Relaxed structures from a DFT study of the gas-phase oxidative addition Rh(C2H4)Cp + SiH4 → RhH(C2H4)(SiH3)Cp

They can include metastable forms and fragments. Learned potentials proposed many of the starting structures.

A free molecule (7 C, 13 H, 1 Rh and 1 Si atoms, singlet), relaxed in ωB97X-D3(BJ):
22
pbc="F F F"
Rh 0.222 0.191 -0.001
C -0.351 2.12 0.648
H -0.365 2.124 1.743
H 0.233 2.924 0.195
C -1.42 1.542 -0.071
H -2.257 1.083 0.466
H -1.69 1.939 -1.054
C -0.102 -2.022 0.089
H -0.632 -2.575 -0.686
C 1.298 -1.698 0.089
H 2.018 -1.987 -0.675
C 1.599 -1.018 1.319
H 2.581 -0.668 1.633
C 0.385 -0.87 2.033
H 0.266 -0.375 2.997
C -0.666 -1.483 1.274
H -1.714 -1.543 1.569
H 1.267 1.042 -0.774
Si -0.096 0.315 -2.27
H 0.928 -0.464 -3.029
H -0.088 1.693 -2.841
H -1.417 -0.272 -2.655
